Relaxed structures: In0.125Ga0.875As/AlAs0.875Sb0.125 on AlAs0.875Sb0.125(001)

Each layer is strained to the substrate's lattice, and an alloy is one quasirandom cell.

Bulk In0.125Ga0.875As, strained in its (001) plane (In0.125Ga0.875As), relaxed in r2SCAN+rVV10:
{"group": "C2", "cell": {"a": 11.456, "b": 11.456, "c": 11.376, "beta": 90.0}, "sites": [["As", "2a", 0, 0.2501, 0], ["As", "2a", 0, 0.7385, 0], ["As", "2b", 0, 0.2517, 0.5], ["As", "2b", 0, 0.75, 0.5], ["As", "4c", 0.001, 0.499, 0.2522], ["As", "4c", 0.0056, 0.0056, 0.2573], ["As", "4c", 0.2441, 0.2451, 0.2594], ["As", "4c", 0.2446, 0.5059, 0.9924], ["As", "4c", 0.2492, 0.4992, 0.4979], ["As", "4c", 0.25, 0.2499, 0.7499], ["Ga", "4c", 0.1231, 0.375, 0.8727], ["Ga", "4c", 0.1232, 0.375, 0.3772], ["Ga", "4c", 0.1248, 0.6228, 0.6225], ["Ga", "4c", 0.1249, 0.127, 0.623], ["Ga", "4c", 0.125, 0.1272, 0.1279], ["Ga", "4c", 0.1252, 0.6227, 0.1267], ["Ga", "4c", 0.127, 0.875, 0.3772], ["In", "4c", 0.127, 0.8755, 0.8731]]}

A superlattice of the two layers (24 Al, 45 As, 20 Ga, 4 In and 3 Sb atoms), relaxed in r2SCAN:
96
Lattice="8.1006 0 0 0 8.1006 0 0 0 34.2412" pbc="T T T"
Ga 0.024 4.091 0.686
Ga 4.029 4.075 0.678
In 0.052 8.069 0.729
Ga 3.992 8.081 0.719
As 6.075 4.154 2.042
As 2.029 4.062 2.142
As 5.976 8 2.124
As 2.119 0 2.276
In 6.063 2.046 3.562
Ga 2.043 2.059 3.604
Ga 2.044 6.051 3.61
Ga 6.053 6.059 3.58
As 4.055 6.058 5.019
As 8.094 6.072 4.986
As 0.083 2.03 5.061
As 3.971 2.04 5.086
Ga 0.014 4.066 6.426
Ga 4.04 4.063 6.434
Ga 0.015 8.086 6.424
Ga 4.036 8.087 6.432
As 6.077 0.002 7.823
As 6.066 4.05 7.8
As 2.038 4.063 7.825
As 2.025 8.09 7.847
Ga 2.041 2.041 9.226
Ga 6.062 2.043 9.216
Ga 2.041 6.062 9.223
Ga 6.06 6.059 9.211
As 8.097 2.118 10.584
As 0.006 5.987 10.559
As 4.043 6.074 10.637
As 4.056 2.028 10.658
Ga 0.017 4.068 12.057
Ga 4.039 4.065 12.061
In 0.001 8.089 12.06
Ga 4.048 8.087 12.052
As 6.079 4.136 13.433
As 2.121 0.003 13.543
As 2.029 4.049 13.502
As 5.977 8.014 13.526
Ga 2.049 2.017 14.927
Ga 2.047 6.084 14.916
In 6.06 2.052 14.984
Ga 6.054 6.051 14.957
As 0.024 6.094 16.33
As 0.124 2.004 16.429
As 4.027 6.071 16.37
As 3.931 2.02 16.47
Al 0.127 4.072 17.732
Al 3.924 4.071 17.774
Al 0.029 8.076 17.817
Al 4.024 8.071 17.822
Sb 6.084 4.055 19.212
As 6.076 8.089 19.206
As 2.016 4.075 19.281
As 2.027 8.07 19.258
Al 2.032 2.013 20.64
Al 6.067 1.924 20.703
Al 2.023 6.083 20.699
Al 6.078 6.17 20.731
As 0.014 2.007 22.046
As 4.036 2.008 22.09
As 0.007 6.089 22.113
As 4.043 6.089 22.115
Al 0.009 0.027 23.478
Al 4.04 0.003 23.516
Al 4.055 4.043 23.497
Al 8.097 4.019 23.46
As 2.003 0.022 24.877
As 6.096 0.023 24.886
As 2.006 4.025 24.884
As 6.096 4.024 24.89
Al 1.927 6.092 26.228
Al 2.013 2.004 26.314
Al 6.086 2.02 26.335
Al 6.18 6.077 26.251
As 0.012 2.005 27.743
As 4.035 1.982 27.716
Sb 4.041 6.103 27.738
As 0.017 6.099 27.751
Al 0.086 4.045 29.113
Al 0.004 0.013 29.205
Al 3.944 3.933 29.157
Al 4.052 0.102 29.292
As 2.015 4.02 30.624
Sb 6.066 4.033 30.637
As 2.005 0.033 30.658
As 6.098 0.031 30.674
Al 2.042 6.065 32.003
Al 2.015 2.039 32.089
Al 6.052 6.163 32.134
Al 6.081 1.952 32.191
As 0.04 6.005 33.404
As 4.021 2.008 33.547
As 0.025 2.104 33.507
As 4 6.099 33.495
